Relaxed structures: RuAl(110) on SrF2(110) (fluorite structure)

The metal film is strained to fit the substrate, and the learned potential PET-MAD placed it. DFT then relaxed the substrate's upper half and the film's two nearest planes, with the rest of the film rigid.

The substrate's slab alone (30 F and 15 Sr atoms), relaxed in r2SCAN+rVV10:
45
Lattice="4.0753 5.7633 0 -8.1506 5.7633 0 0 0 28.5101" pbc="T T F"
F -6.113 4.409 5.5
F -2.037 4.409 5.5
F 2.038 4.409 5.5
F -6.112 7.124 5.502
F -2.037 7.124 5.502
F 2.039 7.124 5.502
Sr -0.001 0.003 5.627
Sr -4.076 5.767 5.627
Sr -0.001 5.767 5.627
F -0.001 1.444 7.546
Sr -2.04 2.885 7.473
Sr 2.035 2.885 7.473
F -4.076 4.322 7.543
F -0.001 4.322 7.543
F -4.076 7.207 7.546
F -0.001 7.207 7.546
Sr -2.04 8.648 7.473
F -4.076 10.085 7.543
Sr 0 0 9.581
F -2.038 1.441 9.581
F -6.113 4.322 9.581
F -2.038 4.322 9.581
F 2.038 4.322 9.581
Sr -4.075 5.763 9.581
Sr 0 5.763 9.581
F -6.113 7.204 9.581
F -2.038 7.204 9.581
F 0.001 1.443 11.617
F -4.075 4.322 11.615
F 0 4.322 11.615
F -4.074 7.207 11.617
F 0.001 7.207 11.617
F -4.075 10.085 11.615
Sr -2.038 2.882 11.688
Sr 2.038 2.882 11.688
Sr -2.038 8.646 11.688
Sr -4.077 5.761 13.537
Sr -0.002 5.761 13.537
Sr 4.073 5.761 13.537
F -6.113 4.403 13.659
F -2.037 4.403 13.659
F 2.038 4.403 13.659
F -6.112 7.117 13.654
F -2.036 7.117 13.654
F 2.039 7.117 13.654

The strained film alone (24 Al and 24 Ru atoms), relaxed in r2SCAN+rVV10:
48
Lattice="4.0753 5.7633 0 -8.1506 5.7633 0 0 0 28.5101" pbc="T T F"
Al -1.862 1.352 15.879
Al 0.855 2.312 15.879
Ru -3.9 2.793 15.875
Ru -1.183 3.753 15.875
Al -5.937 4.234 15.879
Ru 1.534 4.714 15.875
Al -3.221 5.194 15.879
Ru -7.975 5.674 15.875
Al -0.504 6.155 15.879
Ru -5.258 6.635 15.875
Ru -2.542 7.595 15.875
Al -4.579 9.036 15.879
Ru -0.504 1.832 18.024
Al -2.542 3.272 18.032
Al 0.175 4.233 18.032
Ru -4.579 4.713 18.024
Al 2.892 5.193 18.032
Ru -1.863 5.674 18.024
Al -6.617 6.154 18.032
Ru 0.854 6.634 18.024
Al -3.9 7.115 18.032
Al -1.183 8.075 18.032
Ru -5.938 8.555 18.024
Ru -3.221 9.516 18.024
Al -1.863 1.351 20.158
Al 0.854 2.312 20.158
Ru -3.9 2.792 20.158
Ru -1.184 3.753 20.158
Al -5.938 4.233 20.158
Ru 1.533 4.713 20.158
Al -3.221 5.194 20.158
Ru -7.976 5.674 20.158
Al -0.504 6.154 20.158
Ru -5.259 6.634 20.158
Ru -2.542 7.595 20.158
Al -4.58 9.036 20.158
Ru -0.504 1.832 22.263
Al -2.542 3.272 22.263
Al 0.175 4.233 22.263
Ru -4.58 4.713 22.263
Al 2.892 5.194 22.263
Ru -1.863 5.674 22.263
Al -6.617 6.154 22.263
Ru 0.854 6.634 22.263
Al -3.9 7.115 22.263
Al -1.184 8.075 22.263
Ru -5.938 8.556 22.263
Ru -3.221 9.516 22.263
